Relaxed surfaces of Ti3Sn7O20 (Cmmm)

Miller indices refer to the conventional cell with roughly a = 6.6 Å, b = 6.7 Å, c = 15.6 Å. A slab's termination, or an adsorbate's site, needn't be the most stable one. Unless it was free, the lattice is the bulk crystal's, which may come from another functional.

A (010) slab with H added as an adsorbate (1 H, 60 O, 21 Sn and 9 Ti atoms, net moment 1 μB), relaxed in r2SCAN with the first 30 atoms held:
91
Lattice="6.66 0 0 0 15.6751 0 0 0 23.9432" pbc="T T F"
O 0.007 6.203 6.055
O 0.008 9.473 6.054
O 0.005 0.001 6.184
O 6.659 2.937 6.196
O 0.001 12.739 6.196
Ti 0 1.478 7.243
O 2.098 4.628 7.188
O 4.574 4.631 7.192
Sn 0.003 7.839 7.185
O 2.098 7.838 7.164
O 4.568 7.839 7.161
O 2.098 11.05 7.188
O 4.574 11.045 7.192
Ti 0 14.198 7.244
O 2.085 1.446 7.251
O 4.584 1.439 7.257
Sn 0.007 4.639 7.285
Sn 0.006 11.037 7.285
O 2.085 14.229 7.251
O 4.584 14.238 7.256
Sn 3.334 6.234 7.42
Sn 3.332 9.443 7.42
Sn 3.34 3.022 7.458
Sn 3.341 12.654 7.458
Ti 3.32 0.001 7.624
O 0.002 3.075 8.698
O 0.001 6.263 8.669
O 0.001 9.414 8.67
O 0 12.601 8.698
O 0.012 0.001 8.765
O 3.321 0.001 9.44
O 3.333 6.252 9.418
O 3.334 9.433 9.417
O 3.336 3.023 9.456
O 3.338 12.649 9.458
Ti 6.48 0.004 10.711
O 1.38 1.481 10.724
Ti 3.203 1.528 10.725
O 5.295 1.459 10.727
Sn 6.64 3.049 10.725
Sn 3.326 4.644 10.735
O 1.321 4.656 10.715
O 5.331 4.668 10.731
Sn 0.007 6.24 10.705
Sn 3.334 7.839 10.733
Sn 0.005 9.432 10.722
Sn 3.326 11.039 10.73
Sn 6.639 12.638 10.701
O 1.386 14.197 10.709
Ti 3.206 14.157 10.734
O 5.29 14.218 10.715
O 1.316 7.847 10.758
O 5.35 7.847 10.774
O 1.312 11.013 10.753
O 5.34 11.004 10.769
O 3.324 0.001 11.985
O 3.332 3.014 11.993
O 3.319 9.438 12.036
O 3.325 12.659 12.006
O 3.32 6.25 12.051
O 0.016 12.655 12.714
O 0.012 15.66 12.7
O 0 3.062 12.756
O 0.012 6.224 12.757
O 0.009 9.424 12.857
Ti 3.336 0.007 13.82
Sn 3.34 3.01 13.999
Sn 3.351 9.452 14.027
Sn 3.34 12.678 14.016
Sn 3.333 6.224 14.057
Sn 0.014 11.134 14.075
O 2.079 1.433 14.195
O 4.599 1.431 14.187
Ti 0.009 1.488 14.21
Sn 0.005 4.61 14.178
Sn 0.008 7.763 14.16
O 4.604 11.057 14.244
Ti 0.01 14.253 14.198
O 2.08 14.263 14.199
O 4.599 14.263 14.189
O 2.088 4.61 14.254
O 4.583 4.614 14.261
O 4.597 7.848 14.277
O 2.085 7.858 14.327
O 2.085 11.049 14.308
O 0.01 12.745 15.246
O 0.009 0.012 15.288
O 0.01 2.927 15.282
O 0.017 6.212 15.389
O 6.609 9.478 15.436
H 0.426 9.495 16.271

A (010) slab with H added as an adsorbate (1 H, 60 O, 21 Sn and 9 Ti atoms, net moment 1 μB), relaxed in r2SCAN with the first 30 atoms held:
91
Lattice="6.66 0 0 0 15.6751 0 0 0 23.9432" pbc="T T F"
O 0.007 6.203 6.055
O 0.008 9.473 6.054
O 0.005 0.001 6.184
O 6.659 2.937 6.196
O 0.001 12.739 6.196
Ti 0 1.478 7.243
O 2.098 4.628 7.188
O 4.574 4.631 7.192
Sn 0.003 7.839 7.185
O 2.098 7.838 7.164
O 4.568 7.839 7.161
O 2.098 11.05 7.188
O 4.574 11.045 7.192
Ti 0 14.198 7.244
O 2.085 1.446 7.251
O 4.584 1.439 7.257
Sn 0.007 4.639 7.285
Sn 0.006 11.037 7.285
O 2.085 14.229 7.251
O 4.584 14.238 7.256
Sn 3.334 6.234 7.42
Sn 3.332 9.443 7.42
Sn 3.34 3.022 7.458
Sn 3.341 12.654 7.458
Ti 3.32 0.001 7.624
O 0.002 3.075 8.698
O 0.001 6.263 8.669
O 0.001 9.414 8.67
O 0 12.601 8.698
O 0.012 0.001 8.765
O 3.321 0.001 9.443
O 3.329 6.238 9.415
O 3.329 9.439 9.415
O 3.332 3.017 9.459
O 3.333 12.66 9.46
Ti 6.488 0.001 10.665
O 1.374 1.476 10.731
Ti 3.204 1.525 10.731
O 5.302 1.456 10.727
Sn 6.64 3.051 10.709
O 1.315 4.648 10.74
Sn 3.325 4.641 10.733
O 5.334 4.657 10.745
Sn 0.002 6.248 10.727
O 1.321 7.838 10.728
Sn 3.331 7.838 10.729
O 5.341 7.838 10.73
Sn 0.002 9.429 10.727
O 1.315 11.028 10.74
Sn 3.325 11.036 10.733
O 5.334 11.02 10.746
Sn 6.639 12.626 10.709
O 1.374 14.201 10.731
Ti 3.204 14.152 10.731
O 5.302 14.22 10.728
O 3.327 0.001 11.989
O 3.329 3.005 11.999
O 3.327 6.24 12.036
O 3.327 9.437 12.036
O 3.329 12.671 11.999
O 0.006 0.001 12.743
O 0.011 3.054 12.758
O 0.003 6.259 12.787
O 0.004 9.417 12.787
O 0.011 12.622 12.758
Ti 3.345 0.001 13.816
Sn 3.331 3.015 14.009
Sn 3.335 6.234 14.035
Sn 3.335 9.443 14.035
Sn 3.331 12.662 14.01
Ti 0.002 1.559 14.091
Ti 0.002 14.118 14.092
O 2.07 1.422 14.204
O 4.611 1.432 14.174
O 4.583 4.62 14.249
Sn 0.004 4.672 14.184
Sn 0.004 11.004 14.184
O 4.583 11.056 14.25
O 4.611 14.245 14.174
O 2.07 14.254 14.205
O 2.085 4.625 14.253
Sn 0.005 7.838 14.28
O 2.093 7.838 14.279
O 4.577 7.838 14.272
O 2.085 11.052 14.254
O 0.012 2.921 15.238
O 0.012 12.756 15.239
O 6.646 0.001 15.344
O 0 6.212 15.429
O 0 9.465 15.429
H 0.339 0.002 16.235

A (010) slab with H added as an adsorbate (1 H, 60 O, 21 Sn and 9 Ti atoms, net moment 1 μB), relaxed in r2SCAN with the first 30 atoms held:
91
Lattice="6.66 0 0 0 15.6751 0 0 0 23.9432" pbc="T T F"
O 0.007 6.203 6.055
O 0.008 9.473 6.054
O 0.005 0.001 6.184
O 6.659 2.937 6.196
O 0.001 12.739 6.196
Ti 0 1.478 7.243
O 2.098 4.628 7.188
O 4.574 4.631 7.192
Sn 0.003 7.839 7.185
O 2.098 7.838 7.164
O 4.568 7.839 7.161
O 2.098 11.05 7.188
O 4.574 11.045 7.192
Ti 0 14.198 7.244
O 2.085 1.446 7.251
O 4.584 1.439 7.257
Sn 0.007 4.639 7.285
Sn 0.006 11.037 7.285
O 2.085 14.229 7.251
O 4.584 14.238 7.256
Sn 3.334 6.234 7.42
Sn 3.332 9.443 7.42
Sn 3.34 3.022 7.458
Sn 3.341 12.654 7.458
Ti 3.32 0.001 7.624
O 0.002 3.075 8.698
O 0.001 6.263 8.669
O 0.001 9.414 8.67
O 0 12.601 8.698
O 0.012 0.001 8.765
O 3.323 0.003 9.444
O 3.329 6.239 9.414
O 3.328 9.442 9.415
O 3.329 3.013 9.461
O 3.332 12.663 9.459
Ti 6.491 0.005 10.607
O 1.366 1.465 10.74
Ti 3.202 1.523 10.742
O 5.304 1.45 10.733
Sn 6.64 3.051 10.739
O 1.316 4.65 10.743
Sn 3.325 4.641 10.728
O 5.334 4.659 10.745
Sn 0.002 6.248 10.724
O 1.323 7.839 10.718
Sn 3.331 7.84 10.726
O 5.34 7.839 10.721
Sn 0.003 9.426 10.714
Sn 3.326 11.04 10.727
Sn 6.64 12.626 10.737
O 1.369 14.201 10.735
Ti 3.205 14.164 10.734
O 5.306 14.221 10.73
O 1.314 11.031 10.753
O 5.337 11.02 10.755
O 3.329 0.005 12.007
O 3.33 3.01 11.997
O 3.327 6.244 12.034
O 3.326 9.44 12.032
O 3.334 12.674 11.99
O 0.016 15.642 12.725
O 0.004 3.061 12.789
O 0.005 6.272 12.781
O 0.006 9.404 12.767
O 0.001 12.634 12.812
Ti 3.333 0.019 13.842
Sn 3.337 3.032 14.006
Sn 3.334 6.244 14.031
Sn 3.334 9.453 14.029
Sn 3.34 12.677 13.993
Ti 0.008 14.382 14.032
Sn 0.006 11.008 14.117
O 2.068 1.455 14.219
O 4.603 1.452 14.212
O 4.581 4.638 14.249
Sn 0.005 4.675 14.171
O 2.089 11.065 14.25
O 4.584 11.062 14.243
O 2.068 14.264 14.201
O 4.605 14.269 14.194
Ti 0.005 1.571 14.275
O 2.089 4.638 14.255
Sn 0.005 7.844 14.276
O 2.094 7.848 14.28
O 4.575 7.849 14.274
O 0.005 0.007 15.273
O 0.003 2.986 15.326
O 0.002 12.693 15.328
O 0.003 6.221 15.418
O 0.005 9.492 15.401
H 0.024 12.642 16.285

A (010) slab (60 O, 21 Sn and 9 Ti atoms), relaxed in r2SCAN with the first 30 atoms held:
90
Lattice="6.66 0 0 0 15.6751 0 0 0 23.9432" pbc="T T F"
O 0.007 6.203 6.055
O 0.008 9.473 6.054
O 0.005 0.001 6.184
O 6.659 2.937 6.196
O 0.001 12.739 6.196
Ti 0 1.478 7.243
O 2.098 4.628 7.188
O 4.574 4.631 7.192
Sn 0.003 7.839 7.185
O 2.098 7.838 7.164
O 4.568 7.839 7.161
O 2.098 11.05 7.188
O 4.574 11.045 7.192
Ti 0 14.198 7.244
O 2.085 1.446 7.251
O 4.584 1.439 7.257
Sn 0.007 4.639 7.285
Sn 0.006 11.037 7.285
O 2.085 14.229 7.251
O 4.584 14.238 7.256
Sn 3.334 6.234 7.42
Sn 3.332 9.443 7.42
Sn 3.34 3.022 7.458
Sn 3.341 12.654 7.458
Ti 3.32 0.001 7.624
O 0.002 3.075 8.698
O 0.001 6.263 8.669
O 0.001 9.414 8.67
O 0 12.601 8.698
O 0.012 0.001 8.765
O 3.315 0.001 9.443
O 3.326 6.245 9.409
O 3.325 9.432 9.409
O 3.33 3.019 9.453
O 3.33 12.657 9.453
Ti 6.478 0 10.723
O 1.384 1.485 10.723
Ti 3.204 1.528 10.721
O 5.285 1.462 10.721
Sn 6.633 3.051 10.721
Sn 3.322 4.644 10.72
O 1.317 4.658 10.723
O 5.326 4.669 10.722
Sn 0 6.248 10.721
O 1.322 7.838 10.723
Sn 3.329 7.838 10.721
O 5.336 7.838 10.722
Sn 0 9.428 10.722
O 1.317 11.018 10.722
Sn 3.322 11.032 10.721
O 5.326 11.008 10.722
Sn 6.633 12.625 10.722
Ti 3.204 14.148 10.723
O 1.383 14.192 10.724
O 5.285 14.215 10.722
O 3.319 0 12.002
O 3.332 3.019 11.99
O 3.326 6.244 12.033
O 3.326 9.432 12.033
O 3.332 12.657 11.99
O 0.01 0.001 12.678
O 0 3.076 12.746
O 0 12.601 12.747
O 0.001 6.263 12.774
O 0.001 9.413 12.774
Ti 3.33 0 13.82
Sn 3.338 3.021 13.983
Sn 3.332 6.232 14.022
Sn 3.332 9.442 14.022
Sn 3.338 12.653 13.984
O 2.086 1.444 14.194
O 4.584 1.44 14.188
Ti 0.005 1.479 14.198
Sn 0.005 4.639 14.158
Sn 0.005 11.036 14.158
Ti 0.005 14.195 14.201
O 2.085 14.23 14.193
O 4.585 14.235 14.188
O 2.096 4.627 14.254
O 4.573 4.63 14.254
Sn 0.002 7.837 14.258
O 2.098 7.837 14.283
O 4.567 7.837 14.279
O 2.096 11.048 14.253
O 4.573 11.045 14.254
O 0.002 2.937 15.248
O 0.002 12.737 15.249
O 0.005 0 15.258
O 0.005 6.202 15.39
O 0.005 9.471 15.389
